Relaxed surfaces of MgSi (P21/m)

Miller indices refer to the conventional cell with roughly a = 5.2 Å, b = 3.6 Å, c = 12.3 Å, beta = 97.2°. A slab's termination, or an adsorbate's site, needn't be the most stable one. Unless it was free, the lattice is the bulk crystal's, which may come from another functional.

A (013) slab (24 Mg and 24 Si atoms), relaxed in r2SCAN:
48
Lattice="5.1667 0 0 -1.5728 16.2899 0 0 0 23.1286" pbc="T T F"
Si 4.005 0.89 7.04
Si 2.35 6.258 7.087
Si 3.759 11.778 7.18
Mg 3.76 3.62 7.343
Mg -1.29 14.476 7.426
Mg 2.289 8.942 7.471
Mg 1.359 1.544 7.685
Mg -0.259 6.874 7.738
Si 1.16 4.358 7.833
Si -0.296 9.763 7.826
Mg 1.197 12.24 7.843
Si 1.228 15.368 7.956
Mg 3.811 1.091 9.83
Si 2.311 3.637 9.799
Mg 2.391 6.526 9.844
Si 2.402 14.524 9.821
Si 3.824 9.143 9.894
Mg 3.778 11.939 9.895
Mg -0.278 4.379 10.449
Mg 1.239 9.824 10.504
Mg -0.229 15.249 10.504
Si 1.149 1.764 10.612
Si -0.158 7.222 10.6
Si 1.128 12.706 10.642
Si 2.466 1.186 12.487
Si 3.752 6.67 12.528
Si 2.445 12.128 12.517
Mg 2.355 4.068 12.625
Mg 2.25 14.933 12.625
Mg 3.872 9.513 12.68
Mg -0.184 1.953 13.234
Si -0.23 4.749 13.235
Mg 1.203 7.366 13.284
Si 1.283 10.255 13.329
Mg -0.217 12.801 13.298
Si -0.38 15.658 13.308
Si 0.793 14.814 15.172
Mg 2.397 1.652 15.286
Si 3.89 4.129 15.303
Si 2.434 9.533 15.295
Mg 3.853 7.018 15.391
Mg 2.235 12.347 15.444
Mg 1.305 4.95 15.658
Mg 3.311 15.706 15.703
Mg -0.166 10.272 15.785
Si -0.165 2.114 15.948
Si 1.244 7.634 16.041
Si -0.412 13.002 16.088

A (101) slab (18 Mg and 18 Si atoms), relaxed in r2SCAN:
36
Lattice="3.6085 0 0 0 13.9136 0 0 0 27.5545" pbc="T T F"
Mg 0.902 2.774 7.539
Mg 0.902 12.526 8.041
Si 2.706 0.819 8.088
Mg 0.902 8.228 8.539
Si 2.706 10.46 8.663
Si 0.902 5.003 8.908
Si 2.706 6.347 9.509
Si 0.902 0.763 9.708
Mg 2.706 3.035 10.143
Si 0.902 10.35 10.256
Mg 2.706 12.57 10.644
Mg 2.706 8.357 11.354
Mg 0.902 5.491 11.652
Mg 0.902 1.267 12.403
Si 2.706 3.55 12.765
Mg 0.902 10.839 12.938
Si 2.706 13.14 13.262
Si 0.902 7.489 13.501
Si 2.706 8.927 14.054
Si 0.902 3.276 14.292
Mg 2.706 5.578 14.616
Si 0.902 12.866 14.789
Mg 2.706 1.236 15.151
Mg 2.706 10.925 15.902
Mg 0.902 8.06 16.2
Mg 0.902 3.846 16.911
Si 2.706 6.067 17.298
Mg 0.902 13.381 17.411
Si 2.706 1.739 17.847
Si 0.902 10.069 18.045
Si 2.706 11.414 18.647
Si 0.902 5.957 18.891
Mg 2.706 8.188 19.015
Si 0.902 1.683 19.466
Mg 2.706 3.89 19.513
Mg 2.706 13.643 20.016

A (012) slab (24 Mg and 24 Si atoms), relaxed in r2SCAN:
48
Lattice="5.1667 0 0 -1.5728 14.1511 0 0 0 26.5629" pbc="T T F"
Mg 2.187 8.559 7.494
Si 2.289 5.84 7.587
Si -0.394 9.636 7.695
Mg -0.317 6.645 8.1
Mg 3.769 3.14 8.261
Si 3.998 0.349 8.357
Si 1.167 3.992 8.549
Mg -1.275 12.004 8.781
Mg 1.361 1.148 8.857
Si 1.238 12.87 9.636
Si 3.767 9.071 9.78
Mg 2.349 6.523 10.219
Mg 1.18 9.909 10.185
Si 2.309 3.61 10.631
Si -0.187 7.333 10.826
Mg 3.818 1.035 11.047
Mg -0.267 4.467 11.084
Si 2.448 12.329 11.586
Si 1.146 1.838 11.695
Mg -0.211 13.226 12.136
Mg 3.821 9.869 12.402
Si 3.763 7.04 12.805
Si 1.16 10.812 12.898
Mg 2.379 4.467 13.296
Mg 1.215 7.844 13.267
Si 2.434 1.498 13.665
Si -0.169 5.27 13.758
Mg -0.228 2.442 14.161
Mg 2.232 13.236 14.427
Si 2.448 10.472 14.868
Si -0.427 14.133 14.977
Mg 3.861 7.844 15.479
Mg -0.224 11.276 15.515
Si 3.781 4.978 15.737
Si 1.285 8.701 15.932
Mg 1.245 5.788 16.343
Mg 2.414 2.402 16.378
Si -0.173 3.239 16.783
Si 0.784 13.591 16.927
Mg 2.233 11.163 17.706
Mg 4.869 0.307 17.782
Si 2.426 8.318 18.014
Si -0.404 11.962 18.206
Mg -0.175 9.171 18.302
Mg 3.911 5.666 18.463
Si 3.988 2.675 18.868
Si 1.305 6.471 18.976
Mg 1.407 3.752 19.069

A (10-2) slab (18 Mg and 18 Si atoms), relaxed in r2SCAN:
36
Lattice="3.6085 0 0 0 14.9972 0 0 0 26.7581" pbc="T T F"
Mg 2.706 2.784 7.566
Mg 2.706 12.346 7.955
Si 0.902 4.694 8.281
Mg 2.706 6.901 8.437
Si 2.706 0.428 8.7
Si 0.902 13.995 9.12
Si 2.706 10.018 9.196
Si 0.902 8.599 9.626
Si 2.706 4.518 9.868
Mg 0.902 2.227 10.086
Mg 0.902 11.738 10.723
Mg 0.902 6.385 11.2
Mg 2.706 14.588 11.343
Mg 2.706 9.217 11.833
Mg 2.706 3.749 12.497
Si 0.902 1.424 12.621
Si 2.706 12.415 12.967
Si 0.902 10.913 13.338
Si 2.706 7.009 13.42
Si 0.902 5.507 13.792
Si 2.706 1.501 14.137
Mg 0.902 14.173 14.261
Mg 0.902 8.705 14.925
Mg 0.902 3.334 15.415
Mg 2.706 11.537 15.559
Mg 2.706 6.184 16.035
Mg 2.706 0.698 16.672
Si 0.902 13.404 16.89
Si 2.706 9.323 17.133
Si 2.706 3.927 17.638
Si 0.902 7.904 17.562
Si 0.902 2.497 18.058
Mg 0.902 11.021 18.321
Si 2.706 13.228 18.477
Mg 0.902 5.576 18.804
Mg 0.902 0.141 19.192
